Relaxed structures from a DFT study of S on Si's site in SiGe (F-43m)

They can include metastable forms and reference structures, such as a clean host or a free molecule. Learned potentials proposed many of the starting structures, and made any amorphous part.

A periodic cell (Ge108SSi107, charge +2), relaxed in HSE06:
216
Lattice="-0.0001 0 -16.6403 16.6402 0 0.0001 0 -16.6402 0" pbc="T T T"
Ge 5.574 -16.638 -16.638
Ge 11.087 -16.638 -16.638
Ge 16.58 -16.58 -16.58
Ge 13.868 -13.868 -16.628
Ge 2.776 -13.839 -16.638
Ge 16.638 -11.087 -16.638
Ge 2.776 -8.326 -16.638
Ge 16.638 -5.574 -16.638
Ge 5.546 -5.546 -16.628
Ge 2.834 -2.834 -16.58
Ge 8.327 -2.776 -16.638
Ge 13.84 -2.776 -16.638
Si 12.474 -15.254 -15.254
Si 9.708 -12.478 -15.252
Si 15.254 -12.474 -15.254
Si 1.387 -9.707 -15.25
Si 6.936 -9.706 -15.252
Si 12.478 -9.708 -15.252
Si 4.16 -6.939 -15.254
Si 9.706 -6.936 -15.252
Si 6.939 -4.16 -15.254
Si 9.707 -1.387 -15.25
Si 1.427 -15.241 -15.241
Si 6.944 -15.244 -15.244
Si 4.17 -12.469 -15.244
Si 15.244 -6.944 -15.244
Si 1.346 -4.173 -15.241
Si 12.469 -4.17 -15.244
Si 15.241 -1.427 -15.241
Si 4.173 -1.346 -15.241
Ge 13.868 -16.628 -13.868
Ge 5.551 -13.863 -13.863
Ge 11.092 -13.864 -13.864
Ge 16.628 -13.868 -13.868
Ge 2.774 -11.09 -13.864
Ge 8.322 -11.092 -13.865
Ge 13.864 -11.092 -13.864
Ge 0 -8.323 -13.864
Ge 5.549 -8.321 -13.864
Ge 11.092 -8.321 -13.865
Ge 13.863 -5.551 -13.863
Ge 2.785 -5.546 -13.868
Ge 8.321 -5.549 -13.864
Ge 5.546 -2.785 -13.868
Ge 11.09 -2.774 -13.864
Ge 8.323 0 -13.864
Ge 2.776 -16.638 -13.84
Ge 16.638 -2.776 -13.84
Si 9.708 -15.252 -12.478
Si 15.254 -15.254 -12.474
Si 4.17 -15.244 -12.47
Si 1.391 -12.482 -12.483
Si 6.937 -12.477 -12.477
Si 12.479 -12.479 -12.479
Si 4.161 -9.706 -12.478
Si 9.707 -9.707 -12.479
Si 15.252 -9.708 -12.478
Si 1.382 -6.931 -12.483
Si 6.935 -6.935 -12.479
Si 12.477 -6.937 -12.477
Si 4.16 -4.16 -12.475
Si 9.706 -4.161 -12.478
Si 15.244 -4.17 -12.469
Si 1.387 -1.387 -12.465
Si 6.931 -1.382 -12.483
Si 12.482 -1.391 -12.483
Ge 16.638 -16.638 -11.087
Ge 2.774 -13.864 -11.09
Ge 8.322 -13.865 -11.092
Ge 13.864 -13.864 -11.092
Ge -0.001 -11.095 -11.096
Ge 5.548 -11.092 -11.092
Ge 11.093 -11.093 -11.093
Ge 2.775 -8.318 -11.096
Ge 8.321 -8.321 -11.093
Ge 13.865 -8.322 -11.092
Ge 0 -5.549 -11.09
Ge 5.549 -5.549 -11.092
Ge 11.092 -5.548 -11.092
Ge 2.776 -2.776 -11.087
Ge 8.318 -2.775 -11.096
Ge 13.864 -2.774 -11.09
Ge 5.55 0 -11.09
Ge 11.095 0.001 -11.096
Si 1.387 -15.25 -9.707
Si 6.936 -15.252 -9.706
Si 12.478 -15.252 -9.708
Si 4.161 -12.478 -9.706
Si 9.707 -12.479 -9.707
Si 15.252 -12.478 -9.708
Si 1.387 -9.707 -9.707
Si 6.935 -9.707 -9.707
Si 12.479 -9.707 -9.707
Si 4.161 -6.936 -9.708
Si 9.707 -6.935 -9.707
Si 15.252 -6.936 -9.706
Si 1.387 -4.163 -9.707
Si 6.936 -4.161 -9.708
Si 12.478 -4.161 -9.706
Si 4.163 -1.387 -9.707
Si 9.707 -1.387 -9.707
Si 15.25 -1.387 -9.707
Ge 2.776 -16.638 -8.327
Ge 0 -13.864 -8.324
Ge 5.549 -13.864 -8.322
Ge 11.092 -13.865 -8.322
Ge 2.775 -11.095 -8.318
Ge 8.321 -11.093 -8.321
Ge 13.865 -11.092 -8.322
Ge -0.001 -8.318 -8.318
Ge 5.548 -8.322 -8.322
Ge 11.093 -8.321 -8.321
Ge 2.774 -5.549 -8.324
Ge 8.322 -5.548 -8.322
Ge 13.864 -5.549 -8.322
Ge 5.55 -2.774 -8.324
Ge 11.096 -2.775 -8.318
Ge 16.638 -2.776 -8.327
Ge 8.318 0.001 -8.318
Ge 13.864 0 -8.324
Si 4.16 -15.254 -6.939
Si 9.706 -15.252 -6.936
Si 15.244 -15.244 -6.944
Si 1.382 -12.483 -6.931
Si 6.935 -12.479 -6.935
Si 12.477 -12.477 -6.937
Si 4.161 -9.708 -6.936
Si 9.707 -9.707 -6.935
Si 15.252 -9.706 -6.936
Si 1.391 -6.931 -6.931
Si 6.937 -6.937 -6.937
Si 12.479 -6.935 -6.935
Si 4.17 -4.17 -6.944
Si 9.708 -4.161 -6.936
Si 15.254 -4.16 -6.939
Si 1.387 -1.387 -6.949
Si 6.931 -1.391 -6.931
Si 12.483 -1.382 -6.931
Ge 16.638 -16.638 -5.574
Ge 13.863 -13.863 -5.551
Ge 5.551 -5.551 -5.551
Ge 2.776 -2.776 -5.574
Ge 5.546 -16.628 -5.546
Ge 2.786 -13.868 -5.546
Ge 8.322 -13.864 -5.549
Ge 0 -11.09 -5.55
Ge 5.549 -11.092 -5.549
Ge 11.092 -11.092 -5.548
Ge 2.774 -8.323 -5.55
Ge 8.322 -8.321 -5.548
Ge 13.864 -8.321 -5.549
Ge 11.092 -5.549 -5.549
Ge 16.628 -5.546 -5.546
Ge 8.324 -2.774 -5.55
Ge 13.868 -2.786 -5.546
Ge 11.09 0 -5.55
Si 6.939 -15.254 -4.16
Si 1.346 -15.241 -4.173
Si 12.469 -15.244 -4.17
Si 4.16 -12.474 -4.16
Si 9.706 -12.478 -4.161
Si 15.244 -12.469 -4.17
Si 1.387 -9.707 -4.163
Si 6.936 -9.708 -4.161
Si 12.478 -9.706 -4.161
Si 4.17 -6.944 -4.17
Si 9.708 -6.936 -4.161
Si 15.254 -6.939 -4.16
Si 1.428 -4.173 -4.173
Si 6.944 -4.17 -4.17
Si 12.474 -4.16 -4.16
Si 4.173 -1.428 -4.173
Si 9.707 -1.387 -4.163
Si 15.241 -1.346 -4.173
Ge 2.834 -16.579 -2.834
Ge 8.327 -16.638 -2.776
Ge 13.84 -16.638 -2.776
Ge 5.546 -13.868 -2.786
Ge 11.09 -13.864 -2.774
Ge 16.638 -13.839 -2.776
Ge 2.776 -11.087 -2.776
Ge 8.318 -11.095 -2.775
Ge 13.864 -11.09 -2.774
Ge 5.55 -8.323 -2.774
Ge 11.096 -8.318 -2.775
Ge 16.638 -8.326 -2.776
Ge 2.776 -5.574 -2.776
Ge 8.324 -5.549 -2.774
Ge 13.868 -5.546 -2.786
Ge 5.574 -2.776 -2.776
Ge 11.087 -2.776 -2.776
Ge 16.58 -2.834 -2.834
Si 9.707 -15.25 -1.387
Si 15.241 -15.241 -1.428
Si 1.387 -12.464 -1.387
Si 6.931 -12.483 -1.382
Si 12.483 -12.482 -1.391
Si 4.163 -9.707 -1.387
Si 9.707 -9.707 -1.387
Si 15.25 -9.707 -1.387
Si 1.387 -6.949 -1.387
Si 6.931 -6.931 -1.391
Si 12.483 -6.931 -1.382
Si 4.173 -4.173 -1.427
Si 9.707 -4.163 -1.387
S 1.387 -1.387 -1.386
Si 6.949 -1.387 -1.387
Si 12.465 -1.387 -1.387
Si 4.173 -15.241 -1.345
Si 15.241 -4.173 -1.346
Ge 8.324 -13.864 0
Ge 5.55 -11.09 0
Ge 11.096 -11.095 0.001
Ge 8.318 -8.318 0.001
Ge 13.864 -8.323 0
Ge 11.09 -5.549 0

A periodic cell (Ge108SSi107), relaxed in HSE06:
216
Lattice="-0.0001 0 -16.6403 16.6402 0 0.0001 0 -16.6402 0" pbc="T T T"
Ge 16.568 -16.567 -16.567
Ge 2.846 -2.846 -16.568
Si 6.937 -15.251 -15.251
Si 12.483 -15.255 -15.255
Si 4.162 -12.476 -15.252
Si 9.708 -12.48 -15.253
Si 15.255 -12.483 -15.255
Si 1.387 -9.707 -15.253
Si 6.934 -9.706 -15.253
Si 12.48 -9.708 -15.253
Si 4.158 -6.93 -15.255
Si 9.706 -6.934 -15.253
Si 15.251 -6.937 -15.251
Si 6.93 -4.158 -15.255
Si 12.476 -4.162 -15.251
Si 9.707 -1.387 -15.253
Si 1.399 -15.246 -15.246
Si 1.374 -4.168 -15.246
Si 4.168 -1.374 -15.246
Si 15.246 -1.399 -15.246
Ge 0.002 -13.865 -13.865
Ge 5.547 -13.866 -13.867
Ge 11.095 -13.868 -13.868
Ge 2.774 -11.092 -13.865
Ge 8.32 -11.093 -13.867
Ge 13.868 -11.095 -13.868
Ge 0 -8.322 -13.865
Ge 5.546 -8.318 -13.868
Ge 11.093 -8.32 -13.867
Ge 2.772 -5.549 -13.865
Ge 8.319 -5.546 -13.868
Ge 13.866 -5.547 -13.866
Ge -0.002 -2.775 -13.861
Ge 5.549 -2.772 -13.865
Ge 11.092 -2.774 -13.865
Ge 2.775 0.002 -13.861
Ge 8.322 0 -13.865
Ge 13.865 -0.002 -13.865
Si 4.162 -15.251 -12.477
Si 9.708 -15.253 -12.48
Si 15.255 -15.255 -12.483
Si 1.388 -12.476 -12.476
Si 6.934 -12.479 -12.48
Si 12.481 -12.481 -12.481
Si 4.16 -9.706 -12.48
Si 9.707 -9.707 -12.48
Si 15.253 -9.708 -12.48
Si 1.386 -6.938 -12.476
Si 6.932 -6.932 -12.481
Si 12.479 -6.934 -12.479
Si 4.158 -4.158 -12.483
Si 9.706 -4.16 -12.48
Si 15.251 -4.162 -12.477
Si 1.387 -1.387 -12.477
Si 6.938 -1.385 -12.476
Si 12.476 -1.388 -12.476
Ge 2.774 -13.865 -11.092
Ge 8.32 -13.867 -11.093
Ge 13.868 -13.868 -11.095
Ge 0 -11.092 -11.092
Ge 5.547 -11.093 -11.093
Ge 11.094 -11.094 -11.094
Ge 2.773 -8.322 -11.092
Ge 8.32 -8.319 -11.094
Ge 13.867 -8.32 -11.093
Ge 0 -5.548 -11.092
Ge 5.546 -5.546 -11.095
Ge 11.093 -5.547 -11.093
Ge 2.774 -2.774 -11.093
Ge 8.322 -2.773 -11.092
Ge 13.865 -2.774 -11.092
Ge -0.001 0.001 -11.093
Ge 5.548 0 -11.092
Ge 11.092 0 -11.092
Si 1.387 -15.253 -9.707
Si 6.934 -15.253 -9.706
Si 12.48 -15.253 -9.708
Si 4.16 -12.48 -9.706
Si 9.707 -12.48 -9.707
Si 15.253 -12.48 -9.708
Si 1.387 -9.707 -9.707
Si 6.934 -9.707 -9.707
Si 12.48 -9.707 -9.707
Si 4.16 -6.934 -9.708
Si 9.707 -6.933 -9.707
Si 15.253 -6.934 -9.706
Si 1.387 -4.161 -9.707
Si 6.934 -4.16 -9.708
Si 12.48 -4.16 -9.706
Si 4.161 -1.387 -9.707
Si 9.707 -1.387 -9.707
Si 15.253 -1.387 -9.707
Ge 0 -13.865 -8.322
Ge 5.546 -13.868 -8.319
Ge 11.093 -13.867 -8.32
Ge 2.773 -11.091 -8.322
Ge 8.32 -11.094 -8.32
Ge 13.867 -11.093 -8.32
Ge 0 -8.322 -8.322
Ge 5.547 -8.32 -8.32
Ge 11.094 -8.319 -8.32
Ge 2.774 -5.548 -8.322
Ge 8.32 -5.547 -8.32
Ge 13.868 -5.546 -8.319
Ge -0.001 -2.774 -8.321
Ge 5.548 -2.774 -8.322
Ge 11.091 -2.773 -8.322
Ge 2.774 0.001 -8.321
Ge 8.322 0 -8.322
Ge 13.865 0 -8.322
Si 4.158 -15.255 -6.931
Si 9.706 -15.253 -6.934
Si 15.252 -15.251 -6.937
Si 1.386 -12.476 -6.938
Si 6.932 -12.481 -6.932
Si 12.48 -12.479 -6.934
Si 4.16 -9.708 -6.934
Si 9.707 -9.707 -6.934
Si 15.253 -9.706 -6.934
Si 1.388 -6.938 -6.938
Si 6.934 -6.934 -6.934
Si 12.481 -6.932 -6.932
Si 4.162 -4.162 -6.937
Si 9.708 -4.16 -6.934
Si 15.255 -4.158 -6.93
Si 1.387 -1.387 -6.936
Si 6.938 -1.388 -6.938
Si 12.476 -1.386 -6.938
Ge 2.775 -2.775 -5.553
Ge -0.001 0.001 -5.553
Ge 2.772 -13.865 -5.549
Ge 8.319 -13.868 -5.546
Ge 13.866 -13.866 -5.547
Ge 0 -11.092 -5.549
Ge 5.546 -11.095 -5.546
Ge 11.093 -11.093 -5.547
Ge 2.774 -8.322 -5.549
Ge 8.32 -8.32 -5.547
Ge 13.868 -8.319 -5.546
Ge 0.002 -5.549 -5.549
Ge 5.547 -5.547 -5.547
Ge 11.095 -5.546 -5.546
Ge 8.322 -2.774 -5.548
Ge 13.865 -2.772 -5.549
Ge 5.549 -0.002 -5.549
Ge 11.092 0 -5.548
Si 6.931 -15.255 -4.158
Si 12.477 -15.251 -4.162
Si 1.375 -15.246 -4.168
Si 4.159 -12.483 -4.158
Si 9.706 -12.48 -4.16
Si 15.252 -12.477 -4.162
Si 1.387 -9.707 -4.161
Si 6.934 -9.708 -4.16
Si 12.48 -9.706 -4.16
Si 4.162 -6.937 -4.162
Si 9.708 -6.934 -4.16
Si 15.255 -6.93 -4.158
Si 1.398 -4.168 -4.168
Si 6.937 -4.162 -4.162
Si 12.483 -4.158 -4.158
Si 4.168 -1.398 -4.168
Si 9.707 -1.387 -4.161
Si 15.246 -1.375 -4.168
Ge 2.847 -16.567 -2.846
Ge -0.001 -13.861 -2.775
Ge 5.549 -13.864 -2.772
Ge 11.092 -13.865 -2.774
Ge 2.774 -11.093 -2.774
Ge 8.322 -11.091 -2.773
Ge 13.865 -11.092 -2.774
Ge -0.001 -8.321 -2.774
Ge 5.548 -8.322 -2.774
Ge 11.092 -8.322 -2.773
Ge 2.775 -5.553 -2.775
Ge 8.322 -5.548 -2.774
Ge 13.865 -5.549 -2.772
Ge 5.553 -2.775 -2.775
Ge 11.093 -2.774 -2.774
Ge 16.567 -2.847 -2.846
Ge 8.321 0.001 -2.774
Ge 13.861 0.001 -2.775
Si 9.707 -15.253 -1.387
Si 4.168 -15.245 -1.375
Si 15.246 -15.246 -1.398
Si 1.387 -12.477 -1.387
Si 6.938 -12.476 -1.386
Si 12.476 -12.476 -1.388
Si 4.161 -9.707 -1.387
Si 9.707 -9.707 -1.387
Si 15.253 -9.707 -1.387
Si 1.387 -6.936 -1.387
Si 6.938 -6.938 -1.388
Si 12.476 -6.938 -1.386
Si 4.168 -4.168 -1.399
Si 9.707 -4.161 -1.387
Si 15.245 -4.168 -1.375
S 1.387 -1.387 -1.386
Si 6.937 -1.387 -1.387
Si 12.477 -1.387 -1.387
Ge 2.775 -13.861 0.001
Ge 8.322 -13.865 0
Ge 13.865 -13.865 -0.002
Ge -0.001 -11.093 0.001
Ge 5.549 -11.092 0
Ge 11.092 -11.091 0
Ge 2.774 -8.321 0.001
Ge 8.322 -8.322 0
Ge 13.865 -8.322 0
Ge -0.001 -5.553 0.001
Ge 5.549 -5.549 -0.002
Ge 11.092 -5.548 0
Ge 8.321 -2.774 0.001
Ge 13.861 -2.775 0.001
Ge 5.553 0.002 0.001
Ge 11.093 0.001 0.001
